Relaxed structures from a DFT study of CH3CCHCC adsorbed on Mo(321)

They can include metastable forms and reference structures, such as a clean host or a free molecule. Learned potentials proposed many of the starting structures, and made any amorphous part.

A slab (C5H4Mo66), relaxed in rev-vdW-DF2 with the first 30 atoms held:
75
Lattice="9.9571 0 0 -1.9914 11.1768 0 0 0 25" pbc="T T F"
Mo 0 0 6
Mo 7.966 1.863 6
Mo 5.974 3.726 6
Mo 3.983 5.588 6
Mo 1.991 7.451 6
Mo 0 9.314 6
Mo 2.987 0.532 6.841
Mo 0.996 2.395 6.841
Mo 8.961 4.258 6.841
Mo 6.97 6.121 6.841
Mo 4.978 7.983 6.841
Mo 2.987 9.846 6.841
Mo 5.974 1.065 7.683
Mo 3.983 2.927 7.683
Mo 1.991 4.79 7.683
Mo 0 6.653 7.683
Mo 7.966 8.516 7.683
Mo 5.974 10.379 7.683
Mo 8.961 1.597 8.525
Mo 6.97 3.46 8.525
Mo 4.978 5.322 8.525
Mo 2.987 7.185 8.525
Mo 0.996 9.048 8.525
Mo -0.996 10.911 8.525
Mo 3.983 0.266 9.366
Mo 1.991 2.129 9.366
Mo 0 3.992 9.366
Mo 7.966 5.854 9.366
Mo 5.974 7.717 9.366
Mo 3.983 9.58 9.366
Mo 6.978 0.797 10.193
Mo 5.003 2.646 10.223
Mo 3.01 4.516 10.217
Mo 1.015 6.375 10.212
Mo -0.975 8.246 10.201
Mo 6.985 10.119 10.221
Mo 0.045 1.309 11.075
Mo 7.999 3.169 11.069
Mo 6.006 5.021 11.069
Mo 4.018 6.889 11.07
Mo 2.028 8.753 11.068
Mo 0.044 10.639 11.074
Mo 3.045 1.862 11.9
Mo 1.036 3.685 11.922
Mo -0.954 5.581 11.897
Mo 6.996 7.424 11.902
Mo 5.007 9.304 11.906
Mo 3.022 11.163 11.906
Mo 8.01 0.581 12.75
Mo 8.052 9.771 12.749
Mo 3.987 4.253 12.785
Mo 2.002 6.106 12.763
Mo 0.026 7.958 12.768
Mo 5.972 2.397 12.857
Mo 8.902 3.051 13.521
Mo 6.926 4.858 13.484
Mo 4.931 6.677 13.495
Mo 2.972 8.48 13.51
Mo 0.985 10.4 13.493
Mo 0.922 1.031 13.575
Mo 1.934 3.407 14.227
Mo -0.029 5.326 14.233
Mo 7.917 7.141 14.227
Mo 6.006 9.153 14.238
Mo 3.922 1.552 14.288
Mo 3.836 10.796 14.283
C 7.321 11.002 14.4
C 7.487 1.477 14.845
C 7.986 0.08 14.89
C 6.02 1.748 15.03
H 8.196 2.205 15.372
C 5.616 2.461 16.306
H 4.52 2.679 16.36
H 6.106 3.451 16.382
H 5.864 1.861 17.198

A slab (C5H4Mo66), relaxed in rev-vdW-DF2 with the first 30 atoms held:
75
Lattice="9.9571 0 0 -1.9914 11.1768 0 0 0 25" pbc="T T F"
Mo 0 0 6
Mo 7.966 1.863 6
Mo 5.974 3.726 6
Mo 3.983 5.588 6
Mo 1.991 7.451 6
Mo 0 9.314 6
Mo 2.987 0.532 6.841
Mo 0.996 2.395 6.841
Mo 8.961 4.258 6.841
Mo 6.97 6.121 6.841
Mo 4.978 7.983 6.841
Mo 2.987 9.846 6.841
Mo 5.974 1.065 7.683
Mo 3.983 2.927 7.683
Mo 1.991 4.79 7.683
Mo 0 6.653 7.683
Mo 7.966 8.516 7.683
Mo 5.974 10.379 7.683
Mo 8.961 1.597 8.525
Mo 6.97 3.46 8.525
Mo 4.978 5.322 8.525
Mo 2.987 7.185 8.525
Mo 0.996 9.048 8.525
Mo -0.996 10.911 8.525
Mo 3.983 0.266 9.366
Mo 1.991 2.129 9.366
Mo 0 3.992 9.366
Mo 7.966 5.854 9.366
Mo 5.974 7.717 9.366
Mo 3.983 9.58 9.366
Mo 6.994 0.797 10.219
Mo 5.008 2.651 10.213
Mo 2.999 4.521 10.21
Mo 1.009 6.373 10.187
Mo -0.979 8.248 10.215
Mo 6.991 10.118 10.215
Mo 0.037 1.308 11.079
Mo 8.011 3.171 11.094
Mo 6.011 5.048 11.077
Mo 4.02 6.89 11.069
Mo 2.033 8.739 11.074
Mo 0.048 10.618 11.06
Mo 3.043 1.823 11.893
Mo 1.009 3.688 11.904
Mo -0.988 5.597 11.875
Mo 7.015 7.458 11.877
Mo 5.006 9.275 11.918
Mo 3.046 11.148 11.914
Mo 4.08 4.183 12.732
Mo 0.037 8.002 12.735
Mo 8.017 0.548 12.781
Mo 6.046 2.394 12.778
Mo 1.985 6.078 12.755
Mo 7.977 9.854 12.771
Mo 1.01 1.015 13.477
Mo 6.954 4.833 13.486
Mo 0.994 10.363 13.484
Mo 9.039 2.98 13.586
Mo 4.893 6.631 13.584
Mo 2.959 8.545 13.575
Mo 3.95 1.592 14.232
Mo 2.063 3.366 14.23
Mo 7.92 7.21 14.236
Mo 5.933 9.044 14.21
Mo 3.995 10.911 14.232
Mo -0.204 5.51 14.304
C 3.076 6.516 14.58
C 2.054 5.579 14.872
C 0.339 3.836 15.555
C 1.386 4.82 15.896
H 8.897 2.343 16.299
C -0.305 3.054 16.68
H 1.653 4.983 16.95
H 0.439 2.461 17.238
H 9.134 3.727 17.384

A slab (C5H4Mo66), relaxed in rev-vdW-DF2 with the first 30 atoms held:
75
Lattice="9.9571 0 0 -1.9914 11.1768 0 0 0 25" pbc="T T F"
Mo 0 0 6
Mo 7.966 1.863 6
Mo 5.974 3.726 6
Mo 3.983 5.588 6
Mo 1.991 7.451 6
Mo 0 9.314 6
Mo 2.987 0.532 6.841
Mo 0.996 2.395 6.841
Mo 8.961 4.258 6.841
Mo 6.97 6.121 6.841
Mo 4.978 7.983 6.841
Mo 2.987 9.846 6.841
Mo 5.974 1.065 7.683
Mo 3.983 2.927 7.683
Mo 1.991 4.79 7.683
Mo 0 6.653 7.683
Mo 7.966 8.516 7.683
Mo 5.974 10.379 7.683
Mo 8.961 1.597 8.525
Mo 6.97 3.46 8.525
Mo 4.978 5.322 8.525
Mo 2.987 7.185 8.525
Mo 0.996 9.048 8.525
Mo -0.996 10.911 8.525
Mo 3.983 0.266 9.366
Mo 1.991 2.129 9.366
Mo 0 3.992 9.366
Mo 7.966 5.854 9.366
Mo 5.974 7.717 9.366
Mo 3.983 9.58 9.366
Mo 6.995 0.797 10.216
Mo 5.002 2.647 10.217
Mo 3.006 4.52 10.215
Mo 1.012 6.381 10.217
Mo -1.001 8.259 10.169
Mo 6.988 10.1 10.21
Mo 2.049 8.753 11.047
Mo 0.036 1.289 11.078
Mo 8.008 3.167 11.075
Mo 6.014 5.027 11.075
Mo 4.025 6.91 11.072
Mo 0.031 10.612 11.072
Mo 3.021 1.841 11.908
Mo 1.026 3.692 11.91
Mo -0.981 5.567 11.918
Mo 6.998 7.446 11.895
Mo 5.048 9.323 11.885
Mo 3.018 11.136 11.916
Mo 0.03 7.977 12.647
Mo 7.977 0.527 12.778
Mo 5.986 2.386 12.766
Mo 4.009 4.235 12.769
Mo 2.063 6.071 12.781
Mo 8.001 9.831 12.881
Mo 0.97 1.095 13.505
Mo 8.935 2.929 13.499
Mo 6.972 4.771 13.51
Mo 4.985 6.691 13.485
Mo 0.974 10.442 13.49
Mo 2.934 8.495 13.566
Mo 3.954 1.581 14.233
Mo 1.956 3.411 14.239
Mo 0.061 5.387 14.236
Mo 3.92 10.879 14.225
Mo 7.878 7.144 14.295
Mo 5.888 9.036 14.282
C 1.298 7.431 14.4
C -0.023 7.673 14.835
C 8.056 9.315 15.163
C -0.846 8.496 15.689
H 6.153 10.205 16.038
C 7.26 10.041 16.245
H 7.613 11.08 16.35
H -0.745 8.389 16.779
H 7.311 9.523 17.216

A slab (C5H4Mo66), relaxed in rev-vdW-DF2 with the first 30 atoms held:
75
Lattice="9.9571 0 0 -1.9914 11.1768 0 0 0 25" pbc="T T F"
Mo 0 0 6
Mo 7.966 1.863 6
Mo 5.974 3.726 6
Mo 3.983 5.588 6
Mo 1.991 7.451 6
Mo 0 9.314 6
Mo 2.987 0.532 6.841
Mo 0.996 2.395 6.841
Mo 8.961 4.258 6.841
Mo 6.97 6.121 6.841
Mo 4.978 7.983 6.841
Mo 2.987 9.846 6.841
Mo 5.974 1.065 7.683
Mo 3.983 2.927 7.683
Mo 1.991 4.79 7.683
Mo 0 6.653 7.683
Mo 7.966 8.516 7.683
Mo 5.974 10.379 7.683
Mo 8.961 1.597 8.525
Mo 6.97 3.46 8.525
Mo 4.978 5.322 8.525
Mo 2.987 7.185 8.525
Mo 0.996 9.048 8.525
Mo -0.996 10.911 8.525
Mo 3.983 0.266 9.366
Mo 1.991 2.129 9.366
Mo 0 3.992 9.366
Mo 7.966 5.854 9.366
Mo 5.974 7.717 9.366
Mo 3.983 9.58 9.366
Mo 6.987 0.799 10.219
Mo 4.999 2.654 10.208
Mo 3.011 4.518 10.224
Mo 1.016 6.385 10.207
Mo -0.98 8.24 10.213
Mo 6.982 10.099 10.202
Mo 0.039 1.31 11.068
Mo 8.009 3.176 11.069
Mo 6.012 5.032 11.085
Mo 4.036 6.896 11.078
Mo 2.033 8.752 11.071
Mo 0.03 10.61 11.053
Mo 3.017 1.837 11.897
Mo 1.055 3.714 11.881
Mo -0.961 5.555 11.921
Mo 7 7.437 11.928
Mo 5 9.303 11.926
Mo 2.994 11.159 11.85
Mo 8.005 0.491 12.737
Mo 5.952 2.393 12.758
Mo 3.999 4.26 12.769
Mo 2.007 6.118 12.769
Mo 0.021 7.965 12.759
Mo 7.983 9.835 12.776
Mo 1.014 1.048 13.46
Mo 8.943 2.906 13.527
Mo 4.961 6.663 13.498
Mo 2.968 8.519 13.493
Mo 0.997 10.382 13.483
Mo 6.941 4.836 13.619
Mo 3.908 1.549 14.239
Mo 1.948 3.442 14.2
Mo 0.024 5.304 14.214
Mo 7.961 7.199 14.24
Mo 5.974 9.137 14.335
Mo 3.909 10.926 14.271
C 7.068 2.99 14.524
C 7.413 1.609 14.682
C 5.524 10.555 15.841
C 7.283 0.773 15.862
H 6.93 1.259 16.786
H 5.508 8.661 16.934
C 5.439 9.752 17.121
H 4.485 9.91 17.655
H 6.268 10.017 17.799

A slab (C5H4Mo66), relaxed in rev-vdW-DF2 with the first 30 atoms held:
75
Lattice="9.9571 0 0 -1.9914 11.1768 0 0 0 25" pbc="T T F"
Mo 0 0 6
Mo 7.966 1.863 6
Mo 5.974 3.726 6
Mo 3.983 5.588 6
Mo 1.991 7.451 6
Mo 0 9.314 6
Mo 2.987 0.532 6.841
Mo 0.996 2.395 6.841
Mo 8.961 4.258 6.841
Mo 6.97 6.121 6.841
Mo 4.978 7.983 6.841
Mo 2.987 9.846 6.841
Mo 5.974 1.065 7.683
Mo 3.983 2.927 7.683
Mo 1.991 4.79 7.683
Mo 0 6.653 7.683
Mo 7.966 8.516 7.683
Mo 5.974 10.379 7.683
Mo 8.961 1.597 8.525
Mo 6.97 3.46 8.525
Mo 4.978 5.322 8.525
Mo 2.987 7.185 8.525
Mo 0.996 9.048 8.525
Mo -0.996 10.911 8.525
Mo 3.983 0.266 9.366
Mo 1.991 2.129 9.366
Mo 0 3.992 9.366
Mo 7.966 5.854 9.366
Mo 5.974 7.717 9.366
Mo 3.983 9.58 9.366
Mo 6.984 0.789 10.225
Mo 4.996 2.644 10.224
Mo 3.011 4.516 10.207
Mo 1.01 6.389 10.234
Mo -0.98 8.24 10.202
Mo 6.982 10.102 10.221
Mo 0.02 10.628 11.045
Mo 0.03 1.31 11.06
Mo 7.994 3.169 11.073
Mo 6.022 5.014 11.069
Mo 4.031 6.897 11.059
Mo 2.027 8.758 11.077
Mo 3.003 1.855 11.892
Mo 1.019 3.705 11.916
Mo -0.945 5.584 11.912
Mo 7.022 7.426 11.902
Mo 5.034 9.297 11.883
Mo 3.011 11.125 11.923
Mo 7.961 9.844 12.749
Mo 8.001 0.549 12.79
Mo 5.973 2.328 12.802
Mo 4.046 4.232 12.771
Mo 2.1 6.044 12.774
Mo 0.019 8.023 12.809
Mo 0.954 1.088 13.486
Mo 8.895 2.937 13.486
Mo 6.977 4.779 13.503
Mo 5.011 6.647 13.466
Mo 0.855 10.471 13.538
Mo 2.991 8.434 13.555
Mo 1.945 3.426 14.218
Mo 7.878 7.15 14.243
Mo 5.934 9.031 14.212
Mo 3.908 1.566 14.268
Mo 0.035 5.423 14.268
Mo 3.917 10.8 14.257
C 1.188 7.181 14.487
C 1.195 8.581 14.738
C 2.075 10.895 15.481
C 2.081 9.41 15.559
H 2.413 8.965 16.512
H 3.773 1.586 16.633
C 3.761 0.471 16.764
H 2.765 0.221 17.166
H 4.524 0.271 17.538
